Relaxed structures: I-42d ZnGeP2(100) on Fm-3m BaSe(100)

2 cells of ZnGeP2(100) on 5 of BaSe(100), with [010] along [01-3]; the film is strained by −2.2% and −3.8% in the plane and +2.9% along its normal. The learned potential PET-MAD placed the film on the substrate, for up to three pairs of terminations. DFT then relaxed up to 6 Å on each side of the interface, with the rest of the substrate held and the rest of the film rigid, and the same atoms of each slab alone.

The interface (30 Ba, 36 Ge, 72 P, 30 Se and 36 Zn atoms), relaxed in r2SCAN+rVV10:
204
Lattice="4.6734 9.3468 0 -9.3468 4.6734 0 0 0 57.6" pbc="T T F"
Se 0.002 0.005 6.84
Se -4.672 4.679 6.84
Se 0.002 4.679 6.84
Se -4.672 9.352 6.84
Se 0.002 9.352 6.84
Ba -2.334 2.34 6.863
Ba -7.008 7.014 6.863
Ba -2.334 7.014 6.863
Ba 2.339 7.014 6.863
Ba -2.334 11.687 6.863
Ba 0.003 0.005 10.092
Se -2.335 2.343 10.098
Ba -4.67 4.679 10.092
Ba 0.003 4.679 10.092
Se -7.008 7.017 10.098
Se -2.335 7.017 10.098
Se 2.338 7.017 10.098
Ba -4.67 9.352 10.092
Ba 0.003 9.352 10.092
Se -2.335 11.69 10.098
Se 0 0 13.413
Ba -2.337 2.337 13.413
Se -4.673 4.673 13.413
Se 0 4.673 13.413
Ba -7.01 7.01 13.413
Ba -2.337 7.01 13.413
Ba 2.337 7.01 13.413
Se -4.673 9.347 13.413
Se 0 9.347 13.413
Ba -2.337 11.684 13.413
Ba 0 0 16.718
Se -2.337 2.337 16.718
Ba -4.673 4.673 16.718
Ba 0 4.673 16.718
Se -7.01 7.01 16.718
Se -2.337 7.01 16.718
Se 2.337 7.01 16.718
Ba -4.673 9.347 16.718
Ba 0 9.347 16.718
Se -2.337 11.684 16.718
Se -0.021 0.062 20.034
Ba -2.385 2.333 20.031
Se -0.035 4.627 20
Se -4.695 4.657 20.037
Ba -6.995 7.019 20.006
Ba -2.352 7.01 20.016
Ba 2.334 7.003 19.961
Ba -2.38 11.694 19.998
Se -4.667 9.335 20.055
Se -0.03 9.363 20.053
Se 2.356 6.984 23.048
Se -2.461 6.93 23.22
Se -2.47 11.807 23.189
Ba 0.086 4.696 23.286
Se -7.032 7.019 23.285
Ba -4.735 4.684 23.395
Ba -0.006 9.191 23.406
Ba 4.469 9.347 23.374
Se -2.491 2.325 23.517
Ba -4.67 9.485 23.521
Ge -0.833 6.839 25.509
Zn -6.444 7.274 25.613
Zn -2.691 12.308 25.608
Ge -3.007 2.079 26.074
P -5.13 3.419 26.325
P -0.816 4.546 26.413
P 1.495 8.986 26.392
P -8.726 4.815 26.517
P -6.497 9.508 26.482
P -2.877 10.118 26.698
P -5.195 5.636 26.757
P -2.164 8.013 26.969
Ge 3.362 9.053 27.823
Ge 0.991 4.569 27.861
Zn -2.13 3.402 28.021
Ge -4.813 10.052 27.998
Ge -7.159 5.538 28.076
Zn -0.049 8.143 28.052
Zn -1.397 11.49 28.117
Zn -3.673 6.745 28.181
P -5.423 11.949 29.216
P -1.79 1.475 29.341
P -7.806 7.421 29.254
P 0.502 6.283 29.381
P -3.023 4.977 29.485
P -0.675 9.794 29.52
P -6.667 3.856 29.555
P -4.324 8.471 29.575
Zn -0.096 2.119 30.806
Ge -4.832 4.44 30.832
Ge -1.246 5.638 30.799
Zn 2.252 6.792 30.804
Zn -6.145 7.92 30.849
Ge -2.483 9.127 30.824
Ge 1.119 10.325 30.812
Zn -3.805 12.582 30.829
P -4.219 2.703 32.175
P -0.717 3.876 32.211
P -8.898 5.039 32.247
P -5.392 6.2 32.213
P -1.882 7.376 32.175
P 1.62 8.549 32.211
P -6.562 9.713 32.247
P -3.055 10.873 32.213
Zn -2.481 3.292 33.612
Ge 1.026 4.458 33.608
Ge -7.138 5.62 33.607
Zn -3.625 6.788 33.607
Zn -0.144 7.965 33.612
Ge 3.362 9.131 33.608
Ge -4.801 10.294 33.607
Zn -1.288 11.461 33.607
P -1.887 1.526 35.007
P -6.559 3.876 35.005
P -3.057 5.039 35.041
P 0.45 6.2 35.007
P -7.724 7.376 34.97
P -4.222 8.549 35.005
P -0.72 9.713 35.041
P -5.387 12.049 34.97
Zn -0.12 2.114 36.401
Ge -4.816 4.458 36.402
Ge -1.296 5.62 36.401
Zn 2.217 6.788 36.401
Zn -5.986 7.965 36.407
Ge -2.479 9.131 36.402
Ge 1.041 10.294 36.401
Zn -3.649 12.639 36.407
P -4.219 2.703 37.764
P -0.717 3.876 37.8
P -8.898 5.039 37.836
P -5.392 6.2 37.801
P -1.882 7.376 37.764
P 1.62 8.549 37.8
P -6.562 9.713 37.836
P -3.055 10.873 37.801
Zn -2.481 3.292 39.201
Ge 1.026 4.458 39.196
Ge -7.138 5.62 39.196
Zn -3.625 6.788 39.196
Zn -0.144 7.965 39.201
Ge 3.362 9.131 39.196
Ge -4.801 10.294 39.196
Zn -1.288 11.461 39.196
P -1.887 1.526 40.596
P -6.559 3.876 40.594
P -3.057 5.039 40.63
P 0.45 6.2 40.596
P -7.724 7.376 40.558
P -4.222 8.549 40.594
P -0.72 9.713 40.63
P -5.387 12.049 40.558
Zn -0.12 2.114 41.99
Ge -4.816 4.458 41.991
Ge -1.296 5.62 41.99
Zn 2.217 6.788 41.99
Zn -5.986 7.965 41.995
Ge -2.479 9.131 41.991
Ge 1.041 10.294 41.99
Zn -3.649 12.639 41.995
P -4.219 2.703 43.353
P -0.717 3.876 43.388
P -8.898 5.039 43.424
P -5.392 6.2 43.39
P -1.882 7.376 43.353
P 1.62 8.549 43.388
P -6.562 9.713 43.424
P -3.055 10.873 43.39
Zn -2.5 3.369 44.753
Ge 1.036 4.442 44.789
Ge -7.129 5.581 44.795
Zn -3.638 6.822 44.811
Zn -0.163 8.043 44.753
Ge 3.372 9.115 44.789
Ge -4.792 10.255 44.795
Zn -1.302 11.495 44.811
P -1.879 1.596 46.069
P 0.458 6.27 46.069
P -7.72 7.331 46.145
P -5.383 12.005 46.145
P -3.042 5.07 46.222
P -0.705 9.744 46.222
P -6.581 3.872 46.265
P -4.244 8.545 46.265
Ge -1.235 5.7 47.508
Ge 1.102 10.374 47.508
Zn -0.154 2.038 47.557
Ge -4.789 4.515 47.642
Zn 2.182 6.712 47.557
Ge -2.452 9.189 47.642
Zn -6.007 7.806 47.686
Zn -3.67 12.48 47.686
P -0.142 4.063 48.816
P 2.195 8.737 48.816
P 1.984 4.784 48.901
P 4.32 9.457 48.901
P -3.866 2.802 49.002
P -1.529 7.476 49.002
P -5.671 6.011 49.176
P -3.334 10.684 49.176
Zn -3.618 6.781 49.403
Zn -1.282 11.454 49.403
Ge 0.695 5.08 50.766
Ge 3.031 9.753 50.766

The strained slab of I-42d ZnGeP2(100) alone (36 Ge, 72 P and 36 Zn atoms), relaxed in r2SCAN+rVV10:
144
Lattice="4.6734 9.3468 0 -9.3468 4.6734 0 0 0 40.32" pbc="T T F"
Ge -0.322 5.839 7.305
Ge 2.017 10.513 7.305
Zn -6.007 7.952 8.506
Zn -3.67 12.625 8.504
P -5.386 5.849 8.77
P -3.048 10.523 8.769
P 0.308 0.689 8.959
P 2.645 5.362 8.961
P -1.621 6.558 9.038
P 0.715 11.232 9.037
P -0.931 4.452 9.135
P 1.406 9.126 9.135
Ge -7.117 5.688 10.309
Zn -3.781 6.693 10.285
Ge -4.778 10.362 10.309
Zn -1.445 11.366 10.284
Zn -2.557 3.223 10.412
Ge 1.034 4.543 10.444
Zn -0.22 7.897 10.412
Ge 3.371 9.216 10.444
P -6.568 3.869 11.683
P -7.718 7.409 11.732
P -4.231 8.542 11.683
P -5.381 12.082 11.732
P -3.114 5.028 11.8
P -0.777 9.702 11.8
P -1.845 1.573 11.869
P 0.491 6.247 11.869
Zn -5.964 7.982 13.148
Zn -3.628 12.655 13.148
Zn -0.059 2.15 13.202
Ge -4.868 4.447 13.157
Ge -1.322 5.624 13.16
Zn 2.278 6.823 13.202
Ge -2.531 9.121 13.157
Ge 1.014 10.297 13.16
P -4.237 2.708 14.523
P -1.9 7.381 14.523
P -0.735 3.881 14.558
P -8.917 5.044 14.594
P -5.41 6.205 14.56
P 1.602 8.554 14.558
P -6.58 9.718 14.594
P -3.073 10.878 14.56
Zn -2.499 3.297 15.959
Ge 1.007 4.463 15.955
Ge -7.156 5.625 15.954
Zn -3.643 6.793 15.954
Zn -0.163 7.97 15.959
Ge 3.344 9.136 15.955
Ge -4.819 10.299 15.954
Zn -1.307 11.466 15.954
P -7.742 7.381 17.317
P -5.405 12.055 17.317
P -1.905 1.532 17.354
P -6.577 3.881 17.352
P -3.075 5.045 17.388
P 0.432 6.205 17.354
P -4.24 8.554 17.352
P -0.738 9.718 17.388
Zn -0.138 2.119 18.748
Ge -4.834 4.463 18.749
Ge -1.314 5.625 18.748
Zn 2.199 6.793 18.748
Ge -2.498 9.136 18.749
Ge 1.022 10.299 18.748
Zn -6.004 7.97 18.753
Zn -3.668 12.644 18.753
P -4.237 2.708 20.111
P -0.735 3.881 20.147
P -5.41 6.205 20.148
P -1.9 7.381 20.111
P 1.602 8.554 20.147
P -3.073 10.878 20.148
P -8.917 5.044 20.183
P -6.58 9.718 20.183
Zn -2.499 3.297 21.548
Ge 1.007 4.463 21.543
Ge -7.156 5.625 21.543
Zn -3.643 6.793 21.543
Zn -0.163 7.97 21.548
Ge 3.344 9.136 21.543
Ge -4.819 10.299 21.543
Zn -1.307 11.466 21.543
P -1.905 1.532 22.943
P -6.577 3.881 22.941
P 0.432 6.205 22.943
P -7.742 7.381 22.905
P -4.24 8.554 22.941
P -5.405 12.055 22.905
P -3.075 5.045 22.977
P -0.738 9.718 22.977
Zn -0.138 2.119 24.337
Ge -4.834 4.463 24.338
Ge -1.314 5.625 24.337
Zn 2.199 6.793 24.337
Zn -6.004 7.97 24.342
Ge -2.498 9.136 24.338
Ge 1.022 10.299 24.337
Zn -3.668 12.644 24.342
P -4.237 2.708 25.7
P -0.735 3.881 25.735
P -5.41 6.205 25.737
P -1.9 7.381 25.7
P 1.602 8.554 25.735
P -3.073 10.878 25.737
P -8.917 5.044 25.771
P -6.58 9.718 25.771
Zn -2.518 3.374 27.1
Ge 1.017 4.447 27.136
Ge -7.147 5.586 27.142
Zn -0.182 8.048 27.1
Ge 3.354 9.12 27.136
Ge -4.81 10.26 27.142
Zn -3.657 6.827 27.158
Zn -1.32 11.501 27.158
P -1.897 1.602 28.416
P 0.439 6.275 28.416
P -7.738 7.336 28.492
P -5.402 12.01 28.492
P -6.599 3.877 28.611
P -3.06 5.075 28.569
P -4.262 8.55 28.611
P -0.723 9.749 28.569
Zn -0.173 2.044 29.904
Ge -1.253 5.705 29.855
Zn 2.164 6.717 29.904
Ge 1.084 10.379 29.855
Ge -4.807 4.52 29.989
Zn -6.025 7.812 30.033
Ge -2.47 9.194 29.989
Zn -3.688 12.485 30.033
P -0.16 4.068 31.163
P 1.965 4.789 31.249
P 2.177 8.742 31.163
P 4.302 9.462 31.249
P -3.885 2.807 31.349
P -1.548 7.481 31.349
P -5.689 6.016 31.523
P -3.352 10.69 31.523
Zn -3.637 6.786 31.75
Zn -1.3 11.459 31.75
Ge 0.676 5.085 33.113
Ge 3.013 9.758 33.113

The interface (30 Ba, 36 Ge, 72 P, 30 Se and 36 Zn atoms), relaxed in r2SCAN+rVV10:
204
Lattice="4.6734 9.3468 0 -9.3468 4.6734 0 0 0 57.6" pbc="T T F"
Se 0.002 0.005 6.505
Ba -2.334 2.34 6.528
Se -4.672 4.679 6.505
Se 0.002 4.679 6.505
Ba -7.008 7.014 6.528
Ba -2.334 7.014 6.528
Ba 2.339 7.014 6.528
Se -4.672 9.352 6.505
Se 0.002 9.352 6.505
Ba -2.334 11.687 6.528
Ba 0.003 0.005 9.758
Se -2.335 2.343 9.763
Ba -4.67 4.679 9.758
Ba 0.003 4.679 9.758
Se -7.008 7.017 9.763
Se -2.335 7.017 9.763
Se 2.338 7.017 9.763
Ba -4.67 9.352 9.758
Ba 0.003 9.352 9.758
Se -2.335 11.69 9.763
Se 0 0 13.078
Ba -2.337 2.337 13.078
Se -4.673 4.673 13.078
Se 0 4.673 13.078
Ba -7.01 7.01 13.078
Ba -2.337 7.01 13.078
Ba 2.337 7.01 13.078
Se -4.673 9.347 13.078
Se 0 9.347 13.078
Ba -2.337 11.684 13.078
Ba 0 0 16.383
Se -2.337 2.337 16.383
Ba -4.673 4.673 16.383
Ba 0 4.673 16.383
Se -7.01 7.01 16.383
Se -2.337 7.01 16.383
Se 2.337 7.01 16.383
Ba -4.673 9.347 16.383
Ba 0 9.347 16.383
Se -2.337 11.684 16.383
Se -4.707 4.658 19.649
Ba -2.341 7.003 19.638
Ba -2.341 2.335 19.683
Se 0.017 4.673 19.697
Ba -7.021 7.01 19.742
Ba 2.328 7.015 19.747
Se -4.701 9.346 19.726
Se -0.001 9.343 19.708
Ba -2.346 11.662 19.722
Se -4.667 14.013 19.731
Se -2.431 6.951 22.774
Se -2.29 2.331 22.888
Ba -4.7 4.653 22.895
Ba -0.044 4.686 22.987
Ba -4.659 9.317 22.995
Ba -0.026 9.332 23.018
Ba 4.657 9.35 22.992
Se -2.374 11.665 23.043
Se 2.346 7.006 23.119
Se -7.038 7.013 23.164
P -4.212 3.485 25.931
P -1.803 8.198 25.856
P -1.09 6.044 25.983
P 1.173 10.697 25.979
Ge -1.448 1.553 27.276
Ge -2.726 4.74 27.308
Zn 0.958 2.283 27.443
Zn -5.936 3.641 27.448
Ge 0.881 6.246 27.359
Zn -3.517 8.348 27.42
Ge -0.405 9.41 27.39
Zn 3.248 6.946 27.503
P -4.698 10.023 28.549
P 1.091 4.273 28.607
P -7.052 5.352 28.552
P -3.564 6.433 28.646
P 3.427 8.964 28.596
P -1.246 11.106 28.704
P -2.24 3.074 28.809
P 0.079 7.751 28.892
Zn -4.105 2.438 30.031
Ge -8.791 4.701 29.981
Ge -5.318 5.935 30.031
Zn -1.797 7.098 30.048
Ge -6.443 9.357 29.974
Ge -2.997 10.61 30.064
Zn -0.515 3.641 30.176
Zn 1.838 8.325 30.196
P 0.024 1.783 31.441
P -4.713 4.188 31.439
P 2.37 6.445 31.439
P -5.857 7.678 31.406
P -3.533 12.367 31.416
P -1.188 5.385 31.508
P -2.386 8.858 31.455
P 1.153 10.071 31.509
Ge -1.761 1.264 32.847
Ge -2.945 4.774 32.848
Ge 0.576 5.937 32.847
Zn -7.595 7.104 32.847
Ge -0.608 9.448 32.848
Zn -5.258 11.778 32.847
Zn -6.451 3.608 32.852
Zn -4.115 8.282 32.852
P -2.347 3.019 34.21
P 1.155 4.192 34.245
P -3.52 6.516 34.247
P -0.011 7.693 34.21
P 3.491 8.866 34.245
P -1.184 11.19 34.247
P -7.027 5.356 34.282
P -4.69 10.03 34.282
Zn -4.09 2.431 35.641
Zn -0.609 3.608 35.647
Ge -8.786 4.774 35.642
Ge -5.266 5.937 35.641
Zn -1.754 7.104 35.641
Zn 1.727 8.282 35.647
Ge -6.45 9.448 35.642
Ge -2.93 10.61 35.641
P -0.015 1.843 37.041
P -4.687 4.192 37.04
P 2.321 6.516 37.041
P -5.852 7.693 37.004
P -2.35 8.866 37.04
P -3.516 12.366 37.004
P -1.185 5.356 37.076
P 1.152 10.03 37.076
Ge -1.761 1.264 38.436
Zn -6.451 3.608 38.441
Ge -2.945 4.774 38.437
Ge 0.576 5.937 38.436
Zn -7.595 7.104 38.436
Zn -4.115 8.282 38.441
Ge -0.608 9.448 38.437
Zn -5.258 11.778 38.436
P -2.347 3.019 39.799
P 1.155 4.192 39.834
P -3.52 6.516 39.836
P -0.011 7.693 39.799
P 3.491 8.866 39.834
P -1.184 11.19 39.836
P -7.027 5.356 39.87
P -4.69 10.03 39.87
Zn -4.09 2.431 41.23
Zn -0.609 3.608 41.235
Ge -8.786 4.774 41.231
Ge -5.266 5.937 41.23
Zn -1.754 7.104 41.23
Zn 1.727 8.282 41.235
Ge -6.45 9.448 41.231
Ge -2.93 10.61 41.23
P -0.015 1.843 42.63
P -4.687 4.192 42.628
P 2.321 6.516 42.63
P -5.852 7.693 42.593
P -2.35 8.866 42.628
P -3.516 12.366 42.593
P -1.185 5.356 42.664
P 1.152 10.03 42.664
Ge -1.761 1.264 44.024
Zn -6.451 3.608 44.029
Ge -2.945 4.774 44.025
Ge 0.576 5.937 44.024
Zn -7.595 7.104 44.024
Zn -4.115 8.282 44.029
Ge -0.608 9.448 44.025
Zn -5.258 11.778 44.024
P -2.384 2.998 45.365
P 1.227 4.195 45.425
P -3.535 6.542 45.422
P -0.047 7.671 45.365
P 3.563 8.868 45.425
P -1.198 11.216 45.422
P -7.017 5.368 45.461
P -4.681 10.041 45.461
Zn -0.595 3.527 46.699
Zn 1.741 8.201 46.699
Zn -4.125 2.47 46.847
Ge -5.286 5.978 46.829
Zn -1.788 7.143 46.847
Ge -2.95 10.652 46.829
Ge -8.724 4.821 46.877
Ge -6.387 9.494 46.877
P -1.193 5.251 48.042
P 1.144 9.925 48.042
P -0.145 1.83 48.248
P -4.643 4.303 48.238
P 2.192 6.504 48.248
P -2.306 8.977 48.238
P -5.843 7.718 48.299
P -3.506 12.392 48.299
Zn 1.37 3.193 49.304
Zn 3.707 7.866 49.304
Zn -6.143 3.135 49.489
Zn -3.806 7.809 49.489
Ge -2.775 4.637 49.593
Ge 0.5 5.515 49.565
Ge -0.438 9.311 49.593
Ge 2.837 10.188 49.565
P -2.857 2.557 50.954
P -0.521 7.23 50.954
P -2.664 6.532 51.051
P -0.327 11.206 51.051

The strained slab of I-42d ZnGeP2(100) alone (36 Ge, 72 P and 36 Zn atoms), relaxed in r2SCAN+rVV10:
144
Lattice="4.6734 9.3468 0 -9.3468 4.6734 0 0 0 38.4" pbc="T T F"
P -4.184 3.485 6.596
P -1.847 8.159 6.596
P -1.131 6.026 6.705
P 1.207 10.699 6.705
Ge -1.474 1.553 8.079
Ge -2.745 4.724 8.057
Ge 0.863 6.226 8.079
Ge -0.408 9.398 8.057
Zn -5.867 3.65 8.18
Zn -3.53 8.324 8.18
Zn 0.901 2.261 8.341
Zn 3.237 6.934 8.341
P -7.04 5.325 9.327
P -4.703 9.998 9.327
P 1.086 4.291 9.386
P -3.572 6.416 9.413
P 3.423 8.964 9.387
P -1.236 11.089 9.413
P -2.266 3.083 9.591
P 0.07 7.757 9.591
Zn -4.128 2.424 10.788
Ge -8.785 4.683 10.757
Ge -5.316 5.926 10.803
Zn -1.791 7.098 10.787
Ge -6.448 9.356 10.757
Ge -2.979 10.6 10.803
Zn -0.529 3.644 10.944
Zn 1.808 8.317 10.944
P 0.024 1.778 12.203
P -4.717 4.177 12.207
P 2.361 6.451 12.203
P -5.86 7.669 12.176
P -2.381 8.851 12.207
P -3.523 12.343 12.176
P -1.191 5.391 12.271
P 1.146 10.064 12.271
Ge -1.762 1.255 13.61
Zn -6.452 3.6 13.616
Ge -2.945 4.766 13.611
Ge 0.575 5.928 13.61
Zn -7.596 7.096 13.61
Zn -4.115 8.273 13.616
Ge -0.609 9.439 13.611
Zn -5.259 11.769 13.61
P -2.348 3.011 14.973
P 1.154 4.184 15.009
P -7.028 5.347 15.045
P -3.521 6.508 15.01
P -0.011 7.684 14.973
P 3.491 8.857 15.009
P -4.691 10.021 15.045
P -1.184 11.181 15.01
Zn -4.091 2.422 16.405
Zn -0.61 3.6 16.41
Ge -8.787 4.766 16.405
Ge -5.267 5.928 16.405
Zn -1.754 7.096 16.405
Zn 1.726 8.273 16.41
Ge -6.45 9.439 16.405
Ge -2.93 10.602 16.405
P -0.016 1.834 17.805
P -4.688 4.184 17.803
P -1.186 5.348 17.839
P 2.321 6.508 17.805
P -5.853 7.684 17.767
P -2.351 8.857 17.803
P 1.151 10.021 17.839
P -3.516 12.357 17.767
Ge -1.762 1.255 19.199
Zn -6.452 3.6 19.204
Ge -2.945 4.766 19.2
Ge 0.575 5.928 19.199
Zn -7.596 7.096 19.199
Zn -4.115 8.273 19.204
Ge -0.609 9.439 19.2
Zn -5.259 11.769 19.199
P -2.348 3.011 20.562
P 1.154 4.184 20.597
P -7.028 5.347 20.633
P -3.521 6.508 20.599
P -0.011 7.684 20.562
P 3.491 8.857 20.597
P -4.691 10.021 20.633
P -1.184 11.181 20.599
Zn -4.091 2.422 21.993
Zn -0.61 3.6 21.998
Ge -8.787 4.766 21.994
Ge -5.267 5.928 21.993
Zn -1.754 7.096 21.993
Zn 1.726 8.273 21.998
Ge -6.45 9.439 21.994
Ge -2.93 10.602 21.993
P -0.016 1.834 23.393
P -4.688 4.184 23.392
P -1.186 5.348 23.428
P 2.321 6.508 23.393
P -5.853 7.684 23.356
P -2.351 8.857 23.392
P 1.151 10.021 23.428
P -3.516 12.357 23.356
Ge -1.762 1.255 24.787
Zn -6.452 3.6 24.793
Ge -2.945 4.766 24.788
Ge 0.575 5.928 24.787
Zn -7.596 7.096 24.787
Zn -4.115 8.273 24.793
Ge -0.609 9.439 24.788
Zn -5.259 11.769 24.787
P -2.385 2.989 26.128
P -0.048 7.663 26.128
P 1.226 4.186 26.189
P -7.018 5.359 26.224
P -3.536 6.534 26.185
P 3.563 8.859 26.189
P -4.681 10.032 26.224
P -1.199 11.207 26.185
Zn -0.596 3.519 27.463
Zn 1.741 8.192 27.463
Zn -4.125 2.461 27.61
Ge -8.725 4.812 27.641
Ge -5.287 5.969 27.593
Zn -1.789 7.135 27.61
Ge -6.388 9.486 27.641
Ge -2.95 10.643 27.593
P -1.194 5.243 28.805
P 1.143 9.916 28.805
P -0.146 1.822 29.012
P -4.644 4.295 29.001
P 2.191 6.495 29.012
P -2.307 8.968 29.001
P -5.844 7.71 29.062
P -3.507 12.383 29.062
Zn 1.369 3.184 30.067
Zn 3.706 7.858 30.067
Zn -6.143 3.127 30.253
Ge 0.499 5.506 30.328
Zn -3.807 7.8 30.253
Ge 2.836 10.18 30.328
Ge -2.776 4.629 30.356
Ge -0.439 9.302 30.356
P -2.858 2.548 31.717
P -0.521 7.221 31.717
P -2.665 6.524 31.815
P -0.328 11.197 31.815
